Relaxed structures from a DFT study of these cases:
- W on Al's site in Al3Nb (I4/mmm)
- W on Nb's site in Al3Nb (I4/mmm)

They can include metastable forms and reference structures, such as a clean host or a free molecule. Learned potentials proposed many of the starting structures, and made any amorphous part.

A periodic cell (Al191Nb64W, net moment 0.9 μB), relaxed in r2SCAN:
256
Lattice="0 0 -17.1583 0 -15.3384 8.5792 -15.3384 0 8.5792" pbc="T T T"
Al 0 -3.835 -12.87
Nb -1.917 -1.915 -12.876
Al -3.834 0.001 -12.876
Al -0.001 0.001 -12.876
Al -1.917 -7.664 -10.722
Al -3.835 -5.75 -10.724
Al 0.001 -5.75 -10.724
Al -5.752 -3.834 -10.724
Al -1.917 -3.833 -10.725
Al -7.668 -1.917 -10.724
Al -3.834 -1.916 -10.725
Al 0 -1.916 -10.725
Al -9.584 -0.001 -10.724
Al -5.751 0 -10.725
Al -1.917 0.001 -10.728
Al -1.917 -9.574 -8.579
Nb -3.836 -7.663 -8.579
Nb 0.001 -7.663 -8.579
Al -5.753 -5.749 -8.579
Al -1.917 -5.748 -8.579
Nb -7.669 -3.834 -8.579
Nb -3.834 -3.832 -8.579
Nb -0.001 -3.832 -8.579
Al -9.583 -1.919 -8.579
Al -5.751 -1.916 -8.579
Al -1.917 -1.915 -8.579
Nb -11.497 -0.001 -8.579
Nb -7.667 0.001 -8.579
Nb -3.834 0.001 -8.579
Nb -0.001 0.001 -8.579
Al -1.917 -15.337 -6.457
Al -3.833 -13.421 -6.457
Al -0.002 -13.421 -6.457
Al -1.917 -11.505 -6.457
Al -5.758 -11.499 -6.436
Al -7.673 -9.583 -6.433
Al -3.839 -9.58 -6.436
Al -9.588 -7.668 -6.434
Al -5.756 -7.665 -6.433
Al -1.917 -7.664 -6.436
Al -11.503 -5.753 -6.434
Al -7.67 -5.75 -6.434
Al -3.835 -5.75 -6.435
Al 0.001 -5.75 -6.435
Al -13.417 -3.839 -6.433
Al -9.585 -3.836 -6.434
Al -5.752 -3.834 -6.434
Al -1.917 -3.833 -6.433
Al -15.334 -1.924 -6.436
Al -11.5 -1.921 -6.433
Al -7.668 -1.917 -6.434
Al -3.834 -1.916 -6.433
Al 0 -1.916 -6.433
Al -13.415 -0.004 -6.436
Al -9.584 -0.001 -6.435
Al -5.751 0 -6.433
Al -1.917 0.001 -6.431
Nb -5.75 -13.421 -4.297
Nb -1.917 -13.421 -4.294
Al -7.67 -11.504 -4.291
Al -3.834 -11.504 -4.297
Al -0.001 -11.504 -4.297
Nb -9.586 -9.586 -4.29
Nb -5.753 -9.586 -4.288
Nb -1.917 -9.589 -4.297
Al -11.503 -7.668 -4.29
Al -7.67 -7.668 -4.289
Al -3.834 -7.669 -4.291
Al 0 -7.669 -4.291
Nb -13.421 -5.752 -4.29
Nb -9.586 -5.752 -4.29
Nb -5.752 -5.752 -4.29
Nb -1.917 -5.752 -4.29
Al -11.503 -3.835 -4.289
Al -7.67 -3.835 -4.29
Al -3.834 -3.835 -4.288
Al 0 -3.835 -4.288
Nb -13.42 -1.918 -4.288
Nb -9.586 -1.918 -4.29
Nb -5.753 -1.918 -4.291
Nb -1.917 -1.915 -4.282
Al -11.503 0 -4.291
Al -7.67 0 -4.288
Al -3.834 0.001 -4.282
Al -0.001 0.001 -4.282
Al -11.499 -13.421 -2.143
Al -7.668 -13.421 -2.146
Al -3.834 -13.421 -2.148
Al -0.001 -13.421 -2.148
Al -13.415 -11.499 -2.143
Al -9.584 -11.503 -2.144
Al -5.751 -11.504 -2.146
Al -1.917 -11.504 -2.148
Al -15.334 -9.58 -2.143
Al -11.5 -9.583 -2.146
Al -7.668 -9.587 -2.145
Al -3.834 -9.588 -2.146
Al 0 -9.588 -2.146
Al -13.417 -7.665 -2.146
Al -9.585 -7.668 -2.145
Al -5.752 -7.67 -2.145
Al -1.917 -7.671 -2.146
Al -11.503 -5.75 -2.145
Al -7.67 -5.753 -2.145
Al -3.835 -5.754 -2.144
Al 0.001 -5.754 -2.144
Al -13.421 -3.834 -2.145
Al -9.588 -3.836 -2.145
Al -5.756 -3.839 -2.146
Al -1.917 -3.84 -2.143
Al -11.505 -1.917 -2.145
Al -7.673 -1.921 -2.146
Al -3.839 -1.924 -2.143
Al -13.422 0 -2.146
Al -9.589 -0.001 -2.144
Al -5.758 -0.004 -2.143
Al -13.408 -13.421 0
Al -9.582 -13.421 0
Al -5.75 -13.421 0
Al -1.917 -13.421 0
Nb -15.315 -11.48 0
Nb -11.497 -11.502 0
Nb -7.667 -11.504 0
Nb -3.834 -11.505 0
Nb -0.001 -11.505 0
Al -13.405 -9.57 0
Al -9.583 -9.585 0
Al -5.751 -9.587 0
Al -1.917 -9.589 0
Nb -11.499 -7.664 0
Nb -7.669 -7.67 0
Nb -3.834 -7.671 0
Nb -0.001 -7.671 0
Al -9.586 -5.752 0
Al -5.753 -5.755 0
Al -1.917 -5.756 0
Al -13.42 -5.749 0
Nb -11.504 -3.834 0
Nb -7.674 -3.84 0
Nb -3.836 -3.841 0
Nb 0.001 -3.841 0
Al -13.422 -1.916 0
Al -9.59 -1.919 0
Al -5.768 -1.933 0
Al -1.917 -1.93 0
Nb -11.506 0.001 0
Nb -7.675 -0.001 0
Nb -3.858 -0.024 0
Al -11.499 -13.421 2.143
Al -7.668 -13.421 2.146
Al -3.834 -13.421 2.148
Al -0.001 -13.421 2.148
Al -13.415 -11.499 2.143
Al -9.584 -11.503 2.144
Al -5.751 -11.504 2.146
Al -1.917 -11.504 2.148
Al -15.334 -9.58 2.143
Al -11.5 -9.583 2.146
Al -7.668 -9.587 2.145
Al -3.834 -9.588 2.146
Al 0 -9.588 2.146
Al -13.417 -7.665 2.146
Al -9.585 -7.668 2.145
Al -5.752 -7.67 2.145
Al -1.917 -7.671 2.146
Al -11.503 -5.75 2.145
Al -7.67 -5.753 2.145
Al -3.835 -5.754 2.144
Al 0.001 -5.754 2.144
Al -13.421 -3.834 2.145
Al -9.588 -3.836 2.145
Al -5.756 -3.839 2.146
Al -1.917 -3.84 2.143
Al -11.505 -1.917 2.145
Al -7.673 -1.921 2.146
Al -3.839 -1.924 2.143
Al -13.422 0 2.146
Al -9.589 -0.001 2.144
Al -5.758 -0.004 2.143
Nb -13.423 -13.421 4.282
Nb -9.586 -13.421 4.29
Nb -5.75 -13.421 4.297
Nb -1.917 -13.421 4.294
Al -11.503 -11.504 4.288
Al -7.67 -11.504 4.291
Al -3.834 -11.504 4.297
Al -0.001 -11.504 4.297
Nb -13.42 -9.586 4.291
Nb -9.586 -9.586 4.29
Nb -5.753 -9.586 4.288
Nb -1.917 -9.589 4.297
Al -11.503 -7.668 4.29
Al -7.67 -7.668 4.289
Al -3.834 -7.669 4.291
Al 0 -7.669 4.291
Nb -13.421 -5.752 4.29
Nb -9.586 -5.752 4.29
Nb -5.752 -5.752 4.29
Nb -1.917 -5.752 4.29
Al -11.503 -3.835 4.289
Al -7.67 -3.835 4.29
Al -3.834 -3.835 4.288
Nb -13.42 -1.918 4.288
Nb -9.586 -1.918 4.29
Nb -5.753 -1.918 4.291
Al -11.503 0 4.291
Al -7.67 0 4.288
Al -11.505 -13.421 6.433
Al -7.674 -13.421 6.436
Al -13.422 -11.504 6.433
Al -9.589 -11.503 6.435
Al -5.758 -11.499 6.436
Al -11.505 -9.587 6.434
Al -7.673 -9.583 6.433
Al -3.839 -9.58 6.436
Al -13.421 -7.67 6.434
Al -9.588 -7.668 6.434
Al -5.756 -7.665 6.433
Al -11.503 -5.753 6.434
Al -7.67 -5.75 6.434
Al -13.417 -3.839 6.433
Al -9.585 -3.836 6.434
Al -15.334 -1.924 6.436
Al -11.5 -1.921 6.433
Al -13.415 -0.004 6.436
Al -1.917 -15.337 6.457
Al -3.833 -13.421 6.457
Al -0.002 -13.421 6.457
Al -1.917 -11.505 6.457
Al -13.423 -13.421 8.579
Al -9.591 -13.421 8.579
Al -5.765 -13.421 8.579
W -1.917 -13.421 8.579
Nb -11.506 -11.504 8.579
Nb -7.675 -11.502 8.579
Nb -3.858 -11.48 8.579
Al -13.422 -9.587 8.579
Al -9.59 -9.585 8.579
Al -5.768 -9.57 8.579
Nb -11.504 -7.67 8.579
Nb -7.674 -7.664 8.579
Al -13.42 -5.755 8.579
Al -9.586 -5.752 8.579
Nb -11.499 -3.84 8.579
Al -13.405 -1.933 8.579
Nb -15.315 -0.024 8.579
Al -11.505 -13.421 10.725
Al -7.674 -13.421 10.722
Al -13.422 -11.504 10.725
Al -9.589 -11.503 10.724
Al -11.505 -9.587 10.724
Al -13.421 -7.67 10.724
Nb -13.423 -13.421 12.876
Nb -9.586 -13.421 12.869
Al -11.503 -11.504 12.87
Nb -13.42 -9.586 12.867

A periodic cell (Al191Nb64W), relaxed in r2SCAN:
256
Lattice="0 0 -17.1583 0 -15.3384 8.5792 -15.3384 0 8.5792" pbc="T T T"
Al 0 -1.915 -15.018
Al 0 -3.833 -12.871
Nb -1.914 -1.912 -12.876
Al -3.838 0.001 -12.868
Al 0 -9.553 -10.754
Al -1.926 -7.66 -10.73
Al 0 -5.752 -10.731
Al -3.838 -5.748 -10.726
Al -5.752 -3.835 -10.724
Al -1.917 -3.835 -10.727
Al -7.665 -1.921 -10.722
Al -3.835 -1.917 -10.724
Al 0 -1.918 -10.726
Al -9.577 -0.009 -10.718
Al -5.752 0 -10.721
Al -1.918 -0.001 -10.724
Nb -3.847 -11.499 -8.572
Nb 0 -11.527 -8.635
Al -1.927 -9.584 -8.592
Nb -3.836 -7.669 -8.581
Nb 0 -7.677 -8.587
Al -5.753 -5.751 -8.578
Al -1.918 -5.754 -8.583
Nb -7.667 -3.835 -8.579
Nb -3.834 -3.835 -8.581
Nb 0 -3.84 -8.585
Al -9.58 -1.921 -8.577
Al -5.749 -1.917 -8.578
Al -1.916 -1.921 -8.58
Nb -11.491 -0.005 -8.572
Nb -7.664 -0.002 -8.575
Nb 0 -0.002 -8.576
Al -1.933 -15.325 -6.435
Al -3.843 -13.421 -6.437
Al 0 -13.421 -6.419
Al -5.759 -11.502 -6.429
Al -1.933 -11.518 -6.435
Al -7.672 -9.585 -6.432
Al -3.837 -9.583 -6.434
Al 0 -9.588 -6.439
Al -9.586 -7.667 -6.435
Al -5.754 -7.669 -6.434
Al -1.92 -7.671 -6.439
Al -7.669 -5.752 -6.434
Al -3.836 -5.755 -6.436
Al 0 -5.758 -6.44
Al -11.502 -5.749 -6.436
Al -13.418 -3.833 -6.439
Al -9.584 -3.835 -6.434
Al -5.752 -3.837 -6.435
Al -1.92 -3.841 -6.44
Al -11.501 -1.92 -6.434
Al -7.667 -1.919 -6.432
Al -3.838 -1.92 -6.435
Al 0 -1.925 -6.432
Al -9.58 -0.002 -6.429
Al -5.75 -0.003 -6.43
Al -1.903 -0.016 -6.433
Al 0 -15.335 -4.292
Nb -9.594 -13.421 -4.282
Nb -5.757 -13.421 -4.284
Nb -1.919 -13.421 -4.293
Al -11.501 -11.494 -4.277
Al -7.671 -11.503 -4.286
Al -3.838 -11.505 -4.289
Al 0 -11.507 -4.292
Nb -13.416 -9.574 -4.297
Nb -9.587 -9.585 -4.288
Nb -5.753 -9.587 -4.288
Nb -1.914 -9.592 -4.296
Al -11.5 -7.663 -4.292
Al -7.669 -7.668 -4.291
Al -3.835 -7.672 -4.291
Al 0 -7.671 -4.292
Nb -9.586 -5.75 -4.29
Nb -5.752 -5.754 -4.29
Nb -1.919 -5.757 -4.294
Nb -13.419 -5.747 -4.294
Al -11.504 -3.832 -4.291
Al -7.67 -3.836 -4.291
Al -3.838 -3.841 -4.292
Al 0 -3.847 -4.307
Nb -13.425 -1.912 -4.296
Nb -9.586 -1.917 -4.288
Nb -5.752 -1.919 -4.288
Nb -1.922 -1.93 -4.297
Al -11.5 0.001 -4.289
Al -7.667 -0.001 -4.286
Al -3.837 -0.01 -4.277
Al 0 -0.015 -4.223
Al -13.412 -7.66 -2.151
Al 0 -5.752 -2.151
Al -1.926 -3.844 -2.151
Al 0 -1.951 -2.175
Al -11.47 -13.421 -2.115
Al -7.669 -13.421 -2.138
Al -3.835 -13.421 -2.143
Al 0 -13.421 -2.145
Al -13.4 -11.482 -2.145
Al -9.577 -11.495 -2.139
Al -5.752 -11.504 -2.142
Al -1.918 -11.503 -2.145
Al -11.495 -9.577 -2.145
Al -7.665 -9.583 -2.143
Al -3.835 -9.587 -2.145
Al 0 -9.586 -2.146
Al -9.582 -7.665 -2.145
Al -5.752 -7.669 -2.145
Al -1.917 -7.669 -2.148
Al -7.669 -5.752 -2.145
Al -3.838 -5.756 -2.147
Al -11.5 -5.748 -2.147
Al -13.421 -3.835 -2.148
Al -9.587 -3.835 -2.145
Al -5.756 -3.839 -2.145
Al -11.504 -1.917 -2.145
Al -7.673 -1.921 -2.143
Al -3.844 -1.926 -2.145
Al -13.42 -0.001 -2.145
Al -9.586 0 -2.142
Al -5.761 -0.009 -2.139
Al -1.939 -0.021 -2.145
Al -13.406 -13.421 -0.067
Nb -3.829 -15.335 0.007
Al -9.574 -13.421 0.017
Al -5.75 -13.421 0.002
Al -1.914 -13.421 0.002
Nb -11.491 -11.499 0.007
Nb -7.664 -11.502 0.005
Nb -3.829 -11.507 0.007
Nb 0 -11.502 0.004
Al -13.411 -9.584 -0.013
Al -9.58 -9.583 0.003
Al -5.749 -9.586 0.002
Al -1.916 -9.583 0
Nb -11.502 -7.669 -0.002
Nb -7.667 -7.669 0.001
Nb -3.834 -7.668 -0.001
Nb 0 -7.664 -0.005
Al -13.42 -5.754 -0.003
Al -9.585 -5.751 0.001
Al -5.753 -5.753 0.001
Al -1.918 -5.75 -0.003
Nb -11.504 -3.835 -0.001
Nb -7.671 -3.835 0.001
Nb -3.836 -3.835 -0.002
Nb 0 -3.827 -0.008
Al -13.422 -1.921 0
Al -9.589 -1.917 0.002
Al -5.758 -1.921 0.003
Al -1.927 -1.92 -0.013
Nb -7.674 -0.002 0.005
Nb -3.847 -0.005 0.007
Al -13.406 -15.325 2.144
Al -11.496 -13.421 2.142
Al -7.663 -13.421 2.15
Al -3.833 -13.421 2.15
Al 0 -13.421 2.129
Al -13.406 -11.518 2.144
Al -9.58 -11.502 2.15
Al -5.75 -11.501 2.149
Al -1.903 -11.488 2.146
Al -11.501 -9.583 2.145
Al -7.667 -9.585 2.147
Al -3.838 -9.584 2.144
Al 0 -9.578 2.147
Al -13.418 -7.671 2.141
Al -9.584 -7.669 2.145
Al -5.752 -7.667 2.144
Al -1.92 -7.662 2.14
Al -11.502 -5.755 2.143
Al -7.669 -5.752 2.145
Al -3.836 -5.749 2.143
Al 0 -5.746 2.14
Al -13.419 -3.841 2.14
Al -9.586 -3.837 2.144
Al -5.754 -3.835 2.145
Al -1.92 -3.833 2.141
Al -11.501 -1.92 2.144
Al -7.672 -1.919 2.147
Al -3.837 -1.92 2.145
Al -13.435 -0.016 2.146
Al -9.588 -0.003 2.149
Al -5.759 -0.002 2.15
Nb -13.419 -13.421 4.286
Nb -9.581 -13.421 4.295
Nb -5.744 -13.421 4.298
Nb -1.894 -13.421 4.345
Al -11.5 -11.505 4.29
Al -7.667 -11.503 4.293
Al -3.837 -11.494 4.302
Nb -13.425 -9.592 4.283
Nb -9.586 -9.587 4.291
Nb -5.752 -9.585 4.291
Nb -1.922 -9.574 4.282
Al -11.504 -7.672 4.288
Al -7.67 -7.668 4.289
Al -3.838 -7.663 4.287
Al 0 -7.656 4.273
Nb -13.419 -5.757 4.285
Nb -9.586 -5.754 4.289
Nb -5.752 -5.75 4.289
Nb -1.919 -5.747 4.285
Al -11.5 -3.841 4.287
Al -7.669 -3.836 4.289
Al -3.835 -3.832 4.288
Nb -13.416 -1.93 4.282
Nb -9.587 -1.919 4.291
Nb -5.753 -1.917 4.291
Al -11.501 -0.01 4.302
Al -7.671 -0.001 4.293
Al 0 -11.489 4.357
Al -11.503 -13.421 6.436
Al -7.669 -13.421 6.441
W 0 -13.421 6.434
Al -13.42 -11.503 6.434
Al -9.586 -11.504 6.437
Al -5.761 -11.495 6.44
Al -1.939 -11.482 6.434
Al -11.504 -9.587 6.434
Al -7.673 -9.583 6.436
Al -3.844 -9.577 6.434
Al -13.421 -7.669 6.432
Al -9.587 -7.669 6.434
Al -5.756 -7.665 6.434
Al -11.5 -5.756 6.433
Al -7.669 -5.752 6.434
Al -13.412 -3.844 6.428
Al -9.582 -3.839 6.434
Al -11.495 -1.926 6.434
Al -13.4 -0.021 6.434
Al -3.868 -13.421 6.464
Nb 0 -15.315 8.523
Al -1.932 -13.421 8.512
Nb -11.509 -15.335 8.586
Al -13.425 -13.421 8.581
Al -9.588 -13.421 8.582
Al -5.765 -13.421 8.596
Nb -11.509 -11.507 8.586
Nb -7.674 -11.502 8.584
Al -13.422 -9.583 8.579
Al -9.589 -9.586 8.581
Al -5.758 -9.583 8.582
Nb -11.504 -7.668 8.578
Nb -7.671 -7.669 8.58
Al -9.585 -5.753 8.58
Al -13.42 -5.75 8.576
Nb -11.502 -3.835 8.577
Al -13.411 -1.92 8.566
Al -11.506 -13.421 10.729
Al -7.675 -13.421 10.729
Al -13.435 -11.488 10.725
Al -9.588 -11.501 10.728
Al -11.501 -9.584 10.724
Al -13.419 -7.662 10.719
Nb -13.445 -13.421 12.925

A periodic cell (Al192Nb63W), relaxed in r2SCAN:
256
Lattice="0 0 -17.1583 0 -15.3384 8.5792 -15.3384 0 8.5792" pbc="T T T"
Al 0 -1.911 -15.018
Al -1.911 0 -15.018
Al 0 -3.835 -12.864
Nb -1.912 -1.912 -12.879
Al -3.835 0 -12.864
Al 0 0 -12.853
Al 0 -9.586 -10.724
Al -1.918 -7.67 -10.724
Al -3.834 -5.752 -10.725
Al 0 -5.753 -10.725
Al -5.752 -3.834 -10.725
Al -1.917 -3.835 -10.724
Al -7.67 -1.918 -10.724
Al -3.835 -1.917 -10.724
Al 0 -1.917 -10.724
Al -9.586 0 -10.724
Al -5.753 0 -10.725
Al -1.917 0 -10.724
Nb 0 -11.516 -8.579
Al -1.916 -9.588 -8.579
Nb -3.834 -7.67 -8.579
Nb 0 -7.671 -8.579
Al -5.751 -5.751 -8.579
Al -1.917 -5.752 -8.579
Nb -7.67 -3.834 -8.579
Nb -3.833 -3.833 -8.579
Nb 0 -3.833 -8.579
Al -9.588 -1.916 -8.579
Al -5.752 -1.917 -8.579
Al -1.917 -1.917 -8.579
Nb -11.516 0 -8.579
Nb -7.671 0 -8.579
Nb -3.833 0 -8.579
Nb 0 0 -8.579
Al -3.832 -13.423 -6.437
Al 0 -13.428 -6.438
Al -5.751 -11.505 -6.435
Al -1.915 -11.507 -6.437
Al -7.669 -9.587 -6.435
Al -3.834 -9.587 -6.435
Al 0 -9.586 -6.434
Al -9.587 -7.669 -6.435
Al -5.752 -7.669 -6.435
Al -1.918 -7.67 -6.435
Al -11.505 -5.751 -6.435
Al -7.669 -5.752 -6.435
Al -3.834 -5.752 -6.434
Al 0 -5.753 -6.434
Al -13.423 -3.832 -6.437
Al -9.587 -3.834 -6.435
Al -5.752 -3.834 -6.434
Al -1.917 -3.835 -6.434
Al -11.507 -1.915 -6.437
Al -7.67 -1.918 -6.435
Al -3.835 -1.917 -6.434
Al 0 -1.917 -6.435
Al -13.428 0 -6.438
Al -9.586 0 -6.434
Al -5.753 0 -6.434
Al -1.917 0 -6.435
Nb -5.75 -13.422 -4.291
Nb -1.912 -13.426 -4.299
Al -7.669 -11.504 -4.29
Al -3.833 -11.506 -4.292
Al 0 -11.503 -4.285
Nb -9.588 -9.588 -4.289
Nb -5.75 -9.588 -4.29
Nb -1.916 -9.588 -4.291
Al -11.504 -7.669 -4.29
Al -7.669 -7.669 -4.29
Al -3.834 -7.669 -4.29
Al 0 -7.669 -4.29
Nb -13.422 -5.75 -4.291
Nb -9.588 -5.75 -4.29
Nb -5.75 -5.75 -4.289
Nb -1.916 -5.75 -4.288
Al -11.506 -3.833 -4.292
Al -7.669 -3.834 -4.29
Al -3.833 -3.833 -4.287
Al 0 -3.835 -4.295
Nb -13.426 -1.912 -4.299
Nb -9.588 -1.916 -4.291
Nb -5.75 -1.916 -4.288
Nb -1.912 -1.912 -4.28
Al -11.503 0 -4.285
Al -7.669 0 -4.29
Al -3.835 0 -4.295
Al 0 0 -4.305
Al -11.507 -13.423 -2.142
Al -7.67 -13.421 -2.145
Al -3.835 -13.421 -2.145
Al 0 -13.421 -2.145
Al -13.423 -11.507 -2.142
Al -9.587 -11.505 -2.144
Al -5.752 -11.504 -2.146
Al -1.917 -11.503 -2.145
Al -11.505 -9.587 -2.144
Al -7.669 -9.587 -2.145
Al -3.834 -9.587 -2.146
Al 0 -9.586 -2.145
Al -13.421 -7.67 -2.145
Al -9.587 -7.669 -2.145
Al -5.752 -7.669 -2.145
Al -1.918 -7.669 -2.145
Al -11.504 -5.752 -2.146
Al -7.669 -5.752 -2.145
Al -3.834 -5.751 -2.144
Al 0 -5.752 -2.145
Al -13.421 -3.835 -2.145
Al -9.587 -3.834 -2.146
Al -5.751 -3.834 -2.144
Al -1.915 -3.832 -2.142
Al -11.503 -1.917 -2.145
Al -7.669 -1.918 -2.145
Al -3.832 -1.915 -2.142
Al 0 -1.911 -2.141
Al -13.421 0 -2.145
Al -9.586 0 -2.145
Al -5.752 0 -2.145
Al -1.911 0 -2.141
Al -13.432 -13.432 0
Al -9.588 -13.422 0
Al -5.752 -13.421 0
Al -1.917 -13.421 0
Nb -11.51 -11.51 0
Nb -7.67 -11.505 0
Nb -3.833 -11.505 0
Nb 0 -11.505 0
Al -13.422 -9.588 0
Al -9.588 -9.588 0
Al -5.751 -9.587 0
Al -1.917 -9.586 0
Nb -11.505 -7.67 0
Nb -7.669 -7.669 0
Nb -3.834 -7.669 0
Nb 0 -7.668 0
Al -13.421 -5.752 0
Al -9.587 -5.751 0
Al -5.75 -5.75 0
Al -1.916 -5.75 0
Nb -11.505 -3.833 0
Nb -7.669 -3.834 0
Nb -3.829 -3.829 0
Nb 0 -3.823 0
Al -13.421 -1.917 0
Al -9.586 -1.917 0
Al -5.75 -1.916 0
Al -1.906 -1.906 0
Nb -11.505 0 0
Nb -7.668 0 0
Nb -3.823 0 0
W 0 0 0
Al -11.507 -13.423 2.142
Al -7.67 -13.421 2.145
Al -3.835 -13.421 2.145
Al 0 -13.421 2.145
Al -13.423 -11.507 2.142
Al -9.587 -11.505 2.144
Al -5.752 -11.504 2.146
Al -1.917 -11.503 2.145
Al -11.505 -9.587 2.144
Al -7.669 -9.587 2.145
Al -3.834 -9.587 2.146
Al 0 -9.586 2.145
Al -13.421 -7.67 2.145
Al -9.587 -7.669 2.145
Al -5.752 -7.669 2.145
Al -1.918 -7.669 2.145
Al -11.504 -5.752 2.146
Al -7.669 -5.752 2.145
Al -3.834 -5.751 2.144
Al 0 -5.752 2.145
Al -13.421 -3.835 2.145
Al -9.587 -3.834 2.146
Al -5.751 -3.834 2.144
Al -1.915 -3.832 2.142
Al -11.503 -1.917 2.145
Al -7.669 -1.918 2.145
Al -3.832 -1.915 2.142
Al -13.421 0 2.145
Al -9.586 0 2.145
Al -5.752 0 2.145
Nb -13.426 -13.426 4.28
Nb -9.588 -13.422 4.288
Nb -5.75 -13.422 4.291
Nb -1.912 -13.426 4.299
Al -11.506 -11.506 4.287
Al -7.669 -11.504 4.29
Al -3.833 -11.506 4.292
Al 0 -11.503 4.285
Nb -13.422 -9.588 4.288
Nb -9.588 -9.588 4.289
Nb -5.75 -9.588 4.29
Nb -1.916 -9.588 4.291
Al -11.504 -7.669 4.29
Al -7.669 -7.669 4.29
Al -3.834 -7.669 4.29
Al 0 -7.669 4.29
Nb -13.422 -5.75 4.291
Nb -9.588 -5.75 4.29
Nb -5.75 -5.75 4.289
Nb -1.916 -5.75 4.288
Al -11.506 -3.833 4.292
Al -7.669 -3.834 4.29
Al -3.833 -3.833 4.287
Nb -13.426 -1.912 4.299
Nb -9.588 -1.916 4.291
Nb -5.75 -1.916 4.288
Al -11.503 0 4.285
Al -7.669 0 4.29
Al -11.503 -13.421 6.434
Al -7.669 -13.421 6.435
Al -3.832 -13.423 6.437
Al 0 -13.428 6.438
Al -13.421 -11.503 6.434
Al -9.587 -11.504 6.434
Al -5.751 -11.505 6.435
Al -1.915 -11.507 6.437
Al -11.504 -9.587 6.434
Al -7.669 -9.587 6.435
Al -3.834 -9.587 6.435
Al -13.421 -7.669 6.435
Al -9.587 -7.669 6.435
Al -5.752 -7.669 6.435
Al -11.505 -5.751 6.435
Al -7.669 -5.752 6.435
Al -13.423 -3.832 6.437
Al -9.587 -3.834 6.435
Al -11.507 -1.915 6.437
Al -13.428 0 6.438
Al -13.421 -13.421 8.579
Al -9.586 -13.421 8.579
Al -5.75 -13.422 8.579
Al -1.906 -13.432 8.579
Nb -11.505 -11.505 8.579
Nb -7.669 -11.505 8.579
Nb -3.829 -11.51 8.579
Al -13.421 -9.586 8.579
Al -9.587 -9.587 8.579
Al -5.75 -9.588 8.579
Nb -11.505 -7.669 8.579
Nb -7.669 -7.669 8.579
Al -13.422 -5.75 8.579
Al -9.588 -5.75 8.579
Nb -11.51 -3.829 8.579
Al -13.432 -1.906 8.579
Al -11.503 -13.421 10.724
Al -7.669 -13.421 10.724
Al -13.421 -11.503 10.724
Al -9.587 -11.504 10.725
Al -11.504 -9.587 10.725
Al -13.421 -7.669 10.724
Nb -13.426 -13.426 12.879
Nb -9.588 -13.422 12.87
Al -11.506 -11.506 12.871
Nb -13.422 -9.588 12.87
